Relaxed structures from a DFT study of the coincidence interface of Al3Sc(111) with Ti-terminated TiN(111)

They can include metastable forms and reference structures, such as a clean host or a free molecule. Learned potentials proposed many of the starting structures, and made any amorphous part.

A slab (Al54N36Sc18Ti48), relaxed in r2SCAN with the first 36 atoms held:
156
Lattice="8.6688 5.0049 0 -8.6688 5.0049 0 0 0 34.7455" pbc="T T F"
N -1.446 0.846 12.744
N 1.444 0.838 12.739
N -2.883 3.336 12.744
N -0.008 3.336 12.744
N 2.896 3.336 12.744
N 5.771 3.336 12.744
N -1.446 5.843 12.739
N 4.334 5.843 12.739
N -4.335 5.851 12.744
N 1.444 5.851 12.744
N 0.007 8.341 12.744
N 2.882 8.341 12.744
Ti 0.006 0.008 13.907
Ti 1.444 2.498 13.907
Ti -5.787 5.012 13.907
Ti -2.884 5.012 13.907
Ti -0.008 5.012 13.907
Ti 2.896 5.012 13.907
Ti 5.772 5.012 13.907
Ti -1.446 7.503 13.907
Ti 4.334 7.503 13.907
Ti -1.446 2.506 13.971
Ti 4.334 2.506 13.971
Ti 1.444 7.511 13.971
Al 0.046 1.645 16.203
Al 2.842 1.645 16.203
Al -7.225 4.228 16.203
Al -1.446 4.228 16.203
Al 4.334 4.228 16.203
Al -2.844 6.65 16.203
Al -0.047 6.65 16.203
Al 2.936 6.65 16.203
Al 5.732 6.65 16.203
Sc -4.335 4.174 16.395
Sc 1.444 4.174 16.395
Sc 7.223 4.174 16.395
Ti -0.001 0.004 6.57
Ti -4.335 2.506 6.57
Ti -1.446 2.506 6.571
Ti 1.444 2.506 6.57
Ti 4.334 2.506 6.571
Ti -5.78 5.008 6.57
Ti -2.891 5.008 6.57
Ti -0.001 5.008 6.57
Ti 2.889 5.008 6.57
Ti 5.779 5.008 6.57
Ti -1.446 7.511 6.57
Ti 1.444 7.511 6.571
N -2.89 1.672 7.727
N -0.001 1.672 7.727
N 2.889 1.672 7.727
N -7.225 4.174 7.727
N -4.335 4.174 7.727
N -1.446 4.174 7.727
N 1.444 4.174 7.727
N 4.334 4.174 7.727
N 7.223 4.174 7.727
N -2.89 6.677 7.727
N -0.001 6.677 7.727
N 2.889 6.677 7.727
Ti -1.446 0.837 8.955
Ti 1.444 0.838 8.953
Ti -5.78 3.34 8.955
Ti -2.891 3.34 8.955
Ti 0 3.34 8.955
Ti 2.889 3.34 8.955
Ti 5.779 3.34 8.955
Ti -4.335 5.842 8.955
Ti -1.446 5.843 8.953
Ti 1.444 5.842 8.955
Ti 4.334 5.843 8.953
Ti -0.001 8.345 8.955
N -0.002 0.003 10.239
N -4.335 2.507 10.239
N -1.446 2.506 10.242
N 1.444 2.507 10.239
N 4.334 2.506 10.242
N -5.779 5.008 10.239
N -2.891 5.008 10.239
N 0 5.008 10.239
N 2.888 5.008 10.239
N 5.779 5.008 10.239
N -1.446 7.512 10.239
N 1.444 7.511 10.242
Ti -2.892 1.671 11.514
Ti 0.001 1.671 11.514
Ti 2.888 1.671 11.514
Ti -7.225 4.176 11.514
Ti -4.335 4.174 11.515
Ti -1.446 4.176 11.514
Ti 1.444 4.174 11.515
Ti 4.334 4.176 11.514
Ti 7.223 4.174 11.515
Ti -2.889 6.676 11.514
Ti -0.002 6.676 11.514
Ti 2.89 6.676 11.514
Al 0.018 0.015 18.672
Sc -1.446 2.506 18.653
Al 1.444 2.484 18.672
Sc 4.334 2.506 18.653
Al -5.799 5.019 18.672
Al -2.872 5.019 18.672
Al -0.02 5.019 18.672
Al 2.908 5.019 18.672
Al 5.76 5.019 18.672
Al -1.446 7.489 18.672
Sc 1.444 7.511 18.653
Al 4.334 7.489 18.672
Al -1.446 0.842 21.047
Sc 1.444 0.838 21.025
Al -2.887 3.338 21.047
Al -0.004 3.338 21.047
Al 2.893 3.338 21.047
Al 5.775 3.338 21.047
Al -4.335 5.847 21.047
Sc -1.446 5.843 21.025
Al 1.444 5.847 21.047
Sc 4.334 5.843 21.025
Al 0.003 8.343 21.047
Al 2.885 8.343 21.047
Al -2.89 1.672 23.41
Al -0.001 1.672 23.41
Al 2.889 1.672 23.41
Al -7.225 4.174 23.41
Sc -4.335 4.174 23.42
Al -1.446 4.174 23.41
Sc 1.444 4.174 23.42
Al 4.334 4.174 23.41
Sc 7.223 4.174 23.42
Al -2.891 6.677 23.41
Al 0 6.677 23.41
Al 2.889 6.677 23.41
Sc -1.446 2.506 25.749
Sc 4.334 2.506 25.749
Sc 1.444 7.511 25.749
Al -4.335 2.537 25.816
Al 1.444 2.537 25.816
Al -5.753 4.993 25.816
Al -2.917 4.993 25.816
Al 0.026 4.993 25.816
Al 2.862 4.993 25.816
Al 5.805 4.993 25.816
Al 8.641 4.993 25.816
Al -1.446 7.542 25.816
Sc 1.444 0.838 28.101
Sc -1.446 5.843 28.101
Sc 4.334 5.843 28.101
Al -5.754 3.355 28.275
Al -2.916 3.355 28.275
Al 0.025 3.355 28.275
Al 2.863 3.355 28.275
Al 5.804 3.355 28.275
Al -4.335 5.813 28.275
Al 1.444 5.813 28.275
Al 7.223 5.813 28.275
Al -0.026 8.36 28.275

A slab (Al54N36Sc18Ti48, net moment 7.5 μB), relaxed in r2SCAN with the first 36 atoms held:
156
Lattice="8.6688 5.0049 0 -8.6688 5.0049 0 0 0 34.7455" pbc="T T F"
N -1.446 0.846 12.744
N 1.444 0.838 12.739
N -2.883 3.336 12.744
N -0.008 3.336 12.744
N 2.896 3.336 12.744
N 5.771 3.336 12.744
N -1.446 5.843 12.739
N 4.333 5.843 12.739
N -4.335 5.851 12.744
N 1.444 5.851 12.744
N 0.006 8.341 12.744
N 2.881 8.341 12.744
Ti 0.006 0.007 13.907
Ti 1.444 2.498 13.907
Ti -5.787 5.012 13.907
Ti -2.884 5.012 13.907
Ti -0.008 5.012 13.907
Ti 2.895 5.012 13.907
Ti 5.772 5.012 13.907
Ti -1.446 7.503 13.907
Ti 4.333 7.503 13.907
Ti -1.446 2.506 13.971
Ti 4.333 2.506 13.971
Ti 1.444 7.511 13.971
Al 0.046 1.645 16.203
Al 2.842 1.645 16.203
Al -7.225 4.228 16.203
Al -1.446 4.228 16.203
Al 4.333 4.228 16.203
Al -2.844 6.65 16.203
Al -0.048 6.65 16.203
Al 2.935 6.65 16.203
Al 5.732 6.65 16.203
Sc -4.335 4.174 16.395
Sc 1.444 4.174 16.395
Sc 7.223 4.174 16.395
Ti -0.001 0.004 6.563
Ti -4.335 2.506 6.563
Ti -1.446 2.506 6.565
Ti 1.444 2.506 6.563
Ti 4.333 2.506 6.565
Ti -5.78 5.008 6.563
Ti -2.89 5.008 6.563
Ti -0.001 5.008 6.563
Ti 2.889 5.008 6.563
Ti 5.778 5.008 6.563
Ti -1.446 7.511 6.563
Ti 1.444 7.511 6.565
N -2.89 1.672 7.726
N -0.001 1.672 7.726
N 2.889 1.672 7.726
N -7.225 4.174 7.726
N -4.335 4.174 7.725
N -1.446 4.174 7.726
N 1.444 4.174 7.725
N 4.333 4.174 7.726
N 7.223 4.174 7.725
N -2.891 6.677 7.726
N -0.001 6.677 7.726
N 2.889 6.677 7.726
Ti -1.446 0.837 8.957
Ti 1.444 0.838 8.954
Ti -5.78 3.34 8.957
Ti -2.891 3.34 8.957
Ti -0.001 3.34 8.957
Ti 2.888 3.34 8.957
Ti 5.779 3.34 8.957
Ti -4.335 5.842 8.957
Ti -1.446 5.843 8.954
Ti 1.444 5.842 8.957
Ti 4.333 5.843 8.954
Ti -0.001 8.345 8.957
N -0.002 0.003 10.236
N -4.335 2.507 10.236
N -1.446 2.506 10.238
N 1.444 2.507 10.236
N 4.333 2.506 10.238
N -5.779 5.008 10.236
N -2.891 5.008 10.236
N 0 5.008 10.236
N 2.888 5.008 10.236
N 5.779 5.008 10.236
N -1.446 7.512 10.236
N 1.444 7.511 10.238
Ti -2.892 1.671 11.514
Ti 0 1.671 11.514
Ti 2.887 1.671 11.514
Ti -7.225 4.176 11.514
Ti -4.335 4.174 11.516
Ti -1.446 4.176 11.514
Ti 1.444 4.174 11.516
Ti 4.333 4.176 11.514
Ti 7.223 4.174 11.516
Ti -2.889 6.676 11.514
Ti -0.002 6.676 11.514
Ti 2.89 6.676 11.514
Al 0.018 0.014 18.673
Sc -1.446 2.506 18.653
Al 1.444 2.484 18.673
Sc 4.333 2.506 18.653
Al -5.799 5.019 18.673
Al -2.872 5.019 18.673
Al -0.02 5.019 18.673
Al 2.907 5.019 18.673
Al 5.759 5.019 18.673
Al -1.446 7.489 18.673
Sc 1.444 7.511 18.653
Al 4.333 7.489 18.673
Al -1.446 0.842 21.047
Sc 1.444 0.838 21.025
Al -2.887 3.338 21.047
Al -0.005 3.338 21.047
Al 2.892 3.338 21.047
Al 5.775 3.338 21.047
Al -4.335 5.847 21.047
Sc -1.446 5.843 21.025
Al 1.444 5.847 21.047
Sc 4.333 5.843 21.025
Al 0.003 8.343 21.047
Al 2.885 8.343 21.047
Al -2.89 1.672 23.41
Al -0.001 1.672 23.41
Al 2.889 1.672 23.41
Al -7.225 4.174 23.41
Sc -4.335 4.174 23.42
Al -1.446 4.174 23.41
Sc 1.444 4.174 23.42
Al 4.333 4.174 23.41
Sc 7.223 4.174 23.42
Al -2.891 6.677 23.41
Al -0.001 6.677 23.41
Al 2.888 6.677 23.41
Sc -1.446 2.506 25.748
Sc 4.333 2.506 25.748
Sc 1.444 7.511 25.748
Al -4.335 2.537 25.816
Al 1.444 2.537 25.816
Al -5.754 4.993 25.816
Al -2.917 4.993 25.816
Al 0.026 4.993 25.816
Al 2.862 4.993 25.816
Al 5.805 4.993 25.816
Al 8.641 4.993 25.816
Al -1.446 7.542 25.816
Sc 1.444 0.838 28.101
Sc -1.446 5.843 28.101
Sc 4.333 5.843 28.101
Al -5.755 3.355 28.275
Al -2.916 3.355 28.275
Al 0.025 3.355 28.275
Al 2.863 3.355 28.275
Al 5.804 3.355 28.275
Al -4.335 5.813 28.275
Al 1.444 5.813 28.275
Al 7.223 5.813 28.275
Al -0.026 8.36 28.275

A slab (Al54N36Sc18Ti48), relaxed in r2SCAN with the first 36 atoms held:
156
Lattice="8.6688 5.0049 0 -8.6688 5.0049 0 0 0 34.7152" pbc="T T F"
N -1.446 0.846 15.168
N 1.444 0.838 15.163
N -2.883 3.336 15.168
N -0.008 3.336 15.168
N 2.896 3.336 15.168
N 5.771 3.336 15.168
N -1.446 5.843 15.163
N 4.334 5.843 15.163
N -4.335 5.851 15.168
N 1.444 5.851 15.168
N 0.007 8.341 15.168
N 2.882 8.341 15.168
Ti 0.006 0.008 16.331
Ti 1.444 2.498 16.331
Ti -5.787 5.013 16.331
Ti -2.884 5.013 16.331
Ti -0.008 5.013 16.331
Ti 2.896 5.013 16.331
Ti 5.772 5.013 16.331
Ti -1.446 7.503 16.331
Ti 4.334 7.503 16.331
Ti -1.446 2.506 16.395
Ti 4.334 2.506 16.395
Ti 1.444 7.511 16.395
Al 0.046 1.645 18.627
Al 2.842 1.645 18.627
Al -7.225 4.228 18.627
Al -1.446 4.228 18.627
Al 4.334 4.228 18.627
Al -2.844 6.65 18.627
Al -0.047 6.65 18.627
Al 2.936 6.65 18.627
Al 5.732 6.65 18.627
Sc -4.335 4.174 18.819
Sc 1.444 4.174 18.819
Sc 7.223 4.174 18.819
Sc 1.444 0.838 6.373
Sc -1.446 5.843 6.373
Sc 4.334 5.843 6.373
Al -5.734 3.367 6.698
Al -2.937 3.367 6.698
Al 0.046 3.367 6.698
Al 2.842 3.367 6.698
Al 5.825 3.367 6.698
Al -4.335 5.789 6.698
Al 1.444 5.789 6.698
Al 7.223 5.789 6.698
Al -0.047 8.372 6.698
Ti -4.335 2.51 8.974
Ti -1.446 2.506 8.965
Ti 1.444 2.51 8.974
Ti 4.334 2.506 8.965
Ti -5.776 5.007 8.974
Ti -2.894 5.007 8.974
Ti 0.003 5.007 8.974
Ti 2.885 5.007 8.974
Ti 5.782 5.007 8.974
Ti 8.664 5.007 8.974
Ti -1.446 7.515 8.974
Ti 1.444 7.511 8.965
N -2.888 1.674 10.15
N -0.004 1.674 10.15
N 2.892 1.674 10.15
N -7.225 4.171 10.15
N -4.335 4.174 10.155
N -1.446 4.171 10.15
N 1.444 4.174 10.155
N 4.334 4.171 10.15
N 7.223 4.174 10.155
N -2.893 6.679 10.15
N 0.002 6.679 10.15
N 2.886 6.679 10.15
Ti -1.446 0.835 11.384
Ti 1.444 0.838 11.374
Ti -5.777 3.342 11.384
Ti -2.893 3.342 11.384
Ti 0.002 3.342 11.384
Ti 2.886 3.342 11.384
Ti 5.781 3.342 11.384
Ti -4.335 5.839 11.384
Ti -1.446 5.843 11.374
Ti 1.444 5.839 11.384
Ti 4.334 5.843 11.374
Ti -0.004 8.347 11.384
N -0.001 0.004 12.658
N -4.335 2.507 12.658
N -1.446 2.506 12.657
N 1.444 2.507 12.658
N 4.334 2.506 12.657
N -5.78 5.008 12.658
N -2.891 5.008 12.658
N 0 5.008 12.658
N 2.889 5.008 12.658
N 5.779 5.008 12.658
N -1.446 7.511 12.658
N 1.444 7.511 12.657
Ti -2.892 1.671 13.936
Ti 0.001 1.671 13.936
Ti 2.887 1.671 13.936
Ti -7.225 4.177 13.936
Ti -4.335 4.174 13.94
Ti -1.446 4.177 13.936
Ti 1.444 4.174 13.94
Ti 4.334 4.177 13.936
Ti 7.223 4.174 13.94
Ti -2.889 6.676 13.936
Ti -0.003 6.676 13.936
Ti 2.891 6.676 13.936
Al 0.018 0.014 21.096
Sc -1.446 2.506 21.069
Al 1.444 2.485 21.096
Sc 4.334 2.506 21.069
Al -5.798 5.019 21.096
Al -2.872 5.019 21.096
Al -0.019 5.019 21.096
Al 2.907 5.019 21.096
Al 5.76 5.019 21.096
Al -1.446 7.49 21.096
Sc 1.444 7.511 21.069
Al 4.334 7.49 21.096
Al -1.446 0.844 23.465
Sc 1.444 0.838 23.453
Al -2.885 3.337 23.465
Al -0.006 3.337 23.465
Al 2.895 3.337 23.465
Al 5.773 3.337 23.465
Al -4.335 5.849 23.465
Sc -1.446 5.843 23.453
Al 1.444 5.849 23.465
Sc 4.334 5.843 23.453
Al 0.005 8.342 23.465
Al 2.883 8.342 23.465
Sc -4.335 4.174 25.803
Sc 1.444 4.174 25.803
Sc 7.223 4.174 25.803
Al 0.022 1.659 25.862
Al 2.866 1.659 25.862
Al -7.225 4.2 25.862
Al -1.446 4.2 25.862
Al 4.334 4.2 25.862
Al -2.868 6.664 25.862
Al -0.023 6.664 25.862
Al 2.911 6.664 25.862
Al 5.756 6.664 25.862
Sc -1.446 2.506 28.154
Sc 4.334 2.506 28.154
Sc 1.444 7.511 28.154
Al 0.023 0.018 28.313
Al 1.444 2.478 28.313
Al -5.804 5.023 28.313
Al -2.866 5.023 28.313
Al -0.025 5.023 28.313
Al 2.913 5.023 28.313
Al 5.754 5.023 28.313
Al -1.446 7.483 28.313
Al 4.334 7.483 28.313

A slab (Al54N36Sc18Ti48, net moment 2.7 μB), relaxed in r2SCAN with the first 36 atoms held:
156
Lattice="8.6688 5.0049 0 -8.6688 5.0049 0 0 0 34.7152" pbc="T T F"
N -1.446 0.846 15.168
N 1.444 0.838 15.163
N -2.883 3.336 15.168
N -0.008 3.336 15.168
N 2.896 3.336 15.168
N 5.771 3.336 15.168
N -1.446 5.843 15.163
N 4.334 5.843 15.163
N -4.335 5.851 15.168
N 1.444 5.851 15.168
N 0.007 8.341 15.168
N 2.882 8.341 15.168
Ti 0.006 0.008 16.331
Ti 1.444 2.498 16.331
Ti -5.787 5.013 16.331
Ti -2.884 5.013 16.331
Ti -0.007 5.013 16.331
Ti 2.896 5.013 16.331
Ti 5.772 5.013 16.331
Ti -1.446 7.503 16.331
Ti 4.334 7.503 16.331
Ti -1.446 2.506 16.395
Ti 4.334 2.506 16.395
Ti 1.444 7.511 16.395
Al 0.046 1.645 18.627
Al 2.842 1.645 18.627
Al -7.225 4.228 18.627
Al -1.446 4.228 18.627
Al 4.334 4.228 18.627
Al -2.844 6.65 18.627
Al -0.047 6.65 18.627
Al 2.936 6.65 18.627
Al 5.732 6.65 18.627
Sc -4.335 4.174 18.819
Sc 1.444 4.174 18.819
Sc 7.223 4.174 18.819
Sc 1.444 0.838 6.379
Sc -1.446 5.843 6.379
Sc 4.334 5.843 6.379
Al -5.736 3.366 6.696
Al -2.935 3.366 6.696
Al 0.044 3.366 6.696
Al 2.845 3.366 6.696
Al 5.823 3.366 6.696
Al -4.335 5.792 6.696
Al 1.444 5.792 6.696
Al 7.223 5.792 6.696
Al -0.045 8.371 6.696
Ti -0.004 0.002 8.976
Ti -4.335 2.51 8.976
Ti -1.446 2.506 8.964
Ti 1.444 2.51 8.976
Ti 4.334 2.506 8.964
Ti -5.777 5.007 8.976
Ti -2.894 5.007 8.976
Ti 0.003 5.007 8.976
Ti 2.886 5.007 8.976
Ti 5.782 5.007 8.976
Ti -1.446 7.515 8.976
Ti 1.444 7.511 8.964
N -2.888 1.674 10.151
N -0.004 1.674 10.151
N 2.892 1.674 10.151
N -7.225 4.171 10.151
N -4.335 4.174 10.154
N -1.446 4.171 10.151
N 1.444 4.174 10.154
N 4.334 4.171 10.151
N 7.223 4.174 10.154
N -2.893 6.679 10.151
N 0.002 6.679 10.151
N 2.886 6.679 10.151
Ti -1.446 0.835 11.383
Ti 1.444 0.838 11.374
Ti -5.777 3.342 11.383
Ti -2.893 3.342 11.383
Ti 0.002 3.342 11.383
Ti 2.886 3.342 11.383
Ti 5.781 3.342 11.383
Ti -4.335 5.84 11.383
Ti -1.446 5.843 11.374
Ti 1.444 5.84 11.383
Ti 4.334 5.843 11.374
Ti -0.003 8.347 11.383
N -0.001 0.003 12.658
N -4.335 2.507 12.658
N -1.446 2.506 12.657
N 1.444 2.507 12.658
N 4.334 2.506 12.657
N -5.78 5.008 12.658
N -2.891 5.008 12.658
N 0 5.008 12.658
N 2.889 5.008 12.658
N 5.779 5.008 12.658
N -1.446 7.511 12.658
N 1.444 7.511 12.657
Ti -2.892 1.671 13.936
Ti 0.001 1.671 13.936
Ti 2.887 1.671 13.936
Ti -7.225 4.176 13.936
Ti -4.335 4.174 13.94
Ti -1.446 4.176 13.936
Ti 1.444 4.174 13.94
Ti 4.334 4.176 13.936
Ti 7.223 4.174 13.94
Ti -2.889 6.676 13.936
Ti -0.002 6.676 13.936
Ti 2.891 6.676 13.936
Al 0.018 0.014 21.096
Sc -1.446 2.506 21.069
Al 1.444 2.485 21.096
Sc 4.334 2.506 21.069
Al -5.798 5.019 21.096
Al -2.872 5.019 21.096
Al -0.019 5.019 21.096
Al 2.907 5.019 21.096
Al 5.76 5.019 21.096
Al -1.446 7.49 21.096
Sc 1.444 7.511 21.069
Al 4.334 7.49 21.096
Al -1.446 0.844 23.465
Sc 1.444 0.838 23.453
Al -2.885 3.337 23.465
Al -0.006 3.337 23.465
Al 2.895 3.337 23.465
Al 5.773 3.337 23.465
Al -4.335 5.849 23.465
Sc -1.446 5.843 23.453
Al 1.444 5.849 23.465
Sc 4.334 5.843 23.453
Al 0.005 8.342 23.465
Al 2.883 8.342 23.465
Sc -4.335 4.174 25.802
Sc 1.444 4.174 25.802
Sc 7.223 4.174 25.802
Al 0.022 1.659 25.862
Al 2.867 1.659 25.862
Al -7.225 4.2 25.862
Al -1.446 4.2 25.862
Al 4.334 4.2 25.862
Al -2.868 6.664 25.862
Al -0.023 6.664 25.862
Al 2.911 6.664 25.862
Al 5.756 6.664 25.862
Sc -1.446 2.506 28.154
Sc 4.334 2.506 28.154
Sc 1.444 7.511 28.154
Al 0.023 0.017 28.313
Al 1.444 2.479 28.313
Al -5.804 5.022 28.313
Al -2.866 5.022 28.313
Al -0.025 5.022 28.313
Al 2.913 5.022 28.313
Al 5.755 5.022 28.313
Al -1.446 7.483 28.313
Al 4.334 7.483 28.313
